Relaxed structures: P-3m1 NiTe2(0001) on P213 OsSi(100)

5 cells of NiTe2(0001) on 3 of OsSi(100), with [1-100] along [011]; the film is strained by +4.6% and +0.6% in the plane and −3.4% along its normal. The learned potential PET-MAD placed the film on the substrate, for up to three pairs of terminations. DFT then relaxed up to 6 Å on each side of the interface, with the rest of the substrate held and the rest of the film rigid, and the same atoms of each slab alone.

The interface (15 Ni, 60 Os, 60 Si and 30 Te atoms), relaxed in r2SCAN+rVV10:
165
Lattice="4.7442 4.7442 0 -9.4883 4.7442 0 0 0 50.4" pbc="T T F"
Os 0.487 1.967 6.747
Si -1.836 2.826 6.711
Os -4.257 6.711 6.747
Os 0.487 6.711 6.747
Si -6.58 7.57 6.711
Si -1.836 7.57 6.711
Si -4.351 4.318 7.36
Si 0.393 4.318 7.36
Si -4.351 9.062 7.36
Os -6.617 5.223 7.594
Os -1.873 5.223 7.594
Os 2.871 5.223 7.594
Os -2.906 2.956 8.923
Os 1.838 2.956 8.923
Os -2.906 7.7 8.923
Si -0.449 1.938 8.977
Si -5.193 6.682 8.977
Si -0.449 6.682 8.977
Si -7.504 5.181 9.807
Si -2.76 5.181 9.807
Si 1.984 5.181 9.807
Os -5.317 4.16 9.982
Os -0.573 4.16 9.982
Os -5.317 8.905 9.982
Os 0.574 1.776 11.179
Os -4.17 6.52 11.179
Os 0.574 6.52 11.179
Si -1.963 2.781 11.345
Si 2.781 2.781 11.345
Si -1.963 7.525 11.345
Si -4.335 4.335 12.162
Si 0.409 4.335 12.162
Si -4.335 9.079 12.162
Os -6.522 5.338 12.347
Os -1.778 5.338 12.347
Os 2.966 5.338 12.347
Os -2.966 2.966 13.531
Os 1.778 2.966 13.531
Os -2.966 7.71 13.531
Si -0.409 1.963 13.717
Si -5.153 6.707 13.717
Si -0.409 6.707 13.717
Si -7.525 5.153 14.534
Si -2.781 5.153 14.534
Si 1.963 5.153 14.534
Os -5.338 4.15 14.719
Os -0.594 4.15 14.719
Os 4.15 4.15 14.719
Os 0.594 1.778 15.903
Os -4.15 6.522 15.903
Os 0.594 6.522 15.903
Si -1.963 2.781 16.089
Si 2.781 2.781 16.089
Si -1.963 7.525 16.089
Si -4.335 4.335 16.906
Si 0.409 4.335 16.906
Si -4.335 9.079 16.906
Os -6.522 5.338 17.091
Os -1.778 5.338 17.091
Os 2.966 5.338 17.091
Os -2.966 2.966 18.276
Os 1.778 2.966 18.276
Os -2.966 7.71 18.276
Si -0.409 1.963 18.461
Si -5.153 6.707 18.461
Si -0.409 6.707 18.461
Si -7.525 5.153 19.278
Si -2.781 5.153 19.278
Si 1.963 5.153 19.278
Os -5.338 4.15 19.463
Os -0.594 4.15 19.463
Os 4.15 4.15 19.463
Os 0.594 1.778 20.648
Os -4.15 6.522 20.648
Os 0.594 6.522 20.648
Si -1.963 2.781 20.833
Si 2.781 2.781 20.833
Si -1.963 7.525 20.833
Si -4.335 4.335 21.65
Si 0.409 4.335 21.65
Si -4.335 9.079 21.65
Os -6.522 5.338 21.835
Os -1.778 5.338 21.835
Os 2.966 5.338 21.835
Os -2.966 2.966 23.02
Os 1.778 2.966 23.02
Os -2.966 7.71 23.02
Si -0.409 1.963 23.205
Si -5.153 6.707 23.205
Si -0.409 6.707 23.205
Si 1.97 5.147 24.025
Si -7.539 5.16 24.035
Si -2.795 5.162 24.032
Os -5.318 4.152 24.2
Os -0.589 4.151 24.174
Os 4.163 4.166 24.206
Os 0.563 1.811 25.398
Os 0.602 6.501 25.373
Os -4.196 6.553 25.391
Si -1.957 2.773 25.555
Si 2.752 2.847 25.609
Si -2.001 7.583 25.569
Si -4.309 4.341 26.411
Si 0.386 4.322 26.4
Os -1.836 5.373 26.434
Si -4.296 9.077 26.446
Os 2.974 5.297 26.549
Os -6.599 5.36 26.452
Os -2.896 2.845 27.723
Os 1.784 2.917 27.845
Os -2.94 7.612 27.832
Si -5.211 6.691 28.033
Si -0.429 6.713 28.007
Si -0.457 1.97 28.085
Si -2.976 5.197 28.564
Si 1.664 5.265 28.631
Os -5.265 4.34 28.685
Os -0.627 4.399 28.74
Si -7.628 5.244 28.672
Os 4.308 4.337 28.941
Te -3.546 7.798 30.709
Te -1.68 1.099 30.854
Te 1.936 2.161 30.939
Te -4.702 3.976 31.17
Te -0.883 4.959 31.208
Ni 3.565 3.707 32.145
Ni -0.203 2.75 32.315
Ni -6.888 4.662 32.283
Ni -3.091 5.592 32.334
Ni 0.671 6.56 32.404
Te -5.293 6.307 33.445
Te 0.402 0.492 33.472
Te 1.393 4.369 33.525
Te -2.388 3.284 33.661
Te -1.638 7.243 33.693
Te -1.718 1.289 36.157
Te 2.077 2.238 36.157
Te -4.564 4.136 36.157
Te -0.769 5.085 36.157
Te -3.616 7.931 36.157
Ni -0.13 2.879 37.417
Ni 3.665 3.828 37.417
Ni -6.772 4.777 37.417
Ni -2.977 5.726 37.417
Ni 0.818 6.675 37.417
Te 0.511 0.672 38.672
Te -2.335 3.518 38.672
Te 1.46 4.467 38.672
Te -5.181 6.365 38.672
Te -1.386 7.314 38.672
Te -1.649 1.36 41.324
Te 2.147 2.309 41.324
Te -4.495 4.207 41.324
Te -0.7 5.155 41.324
Te -3.546 8.002 41.324
Ni -3.846 2.008 42.558
Ni -0.05 2.957 42.558
Ni 3.745 3.905 42.558
Ni -6.692 4.854 42.558
Ni -2.897 5.803 42.558
Te 0.599 0.761 43.828
Te -2.247 3.608 43.828
Te 1.548 4.556 43.828
Te -5.094 6.454 43.828
Te -1.298 7.403 43.828

The strained slab of P-3m1 NiTe2(0001) alone (15 Ni and 30 Te atoms), relaxed in r2SCAN+rVV10:
45
Lattice="4.7442 4.7442 0 -9.4883 4.7442 0 0 0 25.92" pbc="T T F"
Te -1.7 1.557 6.56
Te 2.096 2.506 6.56
Te -4.546 4.404 6.56
Te -0.751 5.353 6.56
Te -3.597 8.199 6.56
Ni -3.905 2.205 7.835
Ni -0.11 3.154 7.835
Ni 3.685 4.103 7.835
Ni -6.752 5.052 7.835
Ni -2.957 6 7.835
Te 0.524 0.952 9.09
Te -2.322 3.799 9.09
Te 1.473 4.747 9.09
Te -5.169 6.645 9.09
Te -1.374 7.594 9.09
Te -1.608 1.64 11.706
Te 2.187 2.589 11.706
Te -4.455 4.487 11.706
Te -0.659 5.435 11.706
Te -3.506 8.282 11.706
Ni -3.816 2.281 12.966
Ni -0.021 3.23 12.966
Ni 3.775 4.179 12.966
Ni -6.662 5.128 12.966
Ni -2.867 6.077 12.966
Te 0.621 1.022 14.221
Te -2.225 3.869 14.221
Te 1.57 4.818 14.221
Te -5.072 6.715 14.221
Te -1.276 7.664 14.221
Te -1.539 1.711 16.872
Te 2.256 2.659 16.872
Te -4.385 4.557 16.872
Te -0.59 5.506 16.872
Te -3.437 8.352 16.872
Ni -3.736 2.358 18.107
Ni 0.059 3.307 18.107
Ni 3.855 4.256 18.107
Ni -6.582 5.205 18.107
Ni -2.787 6.154 18.107
Te 0.709 1.112 19.377
Te -5.933 3.009 19.377
Te -2.137 3.958 19.377
Te 1.658 4.907 19.377
Te -4.984 6.805 19.377
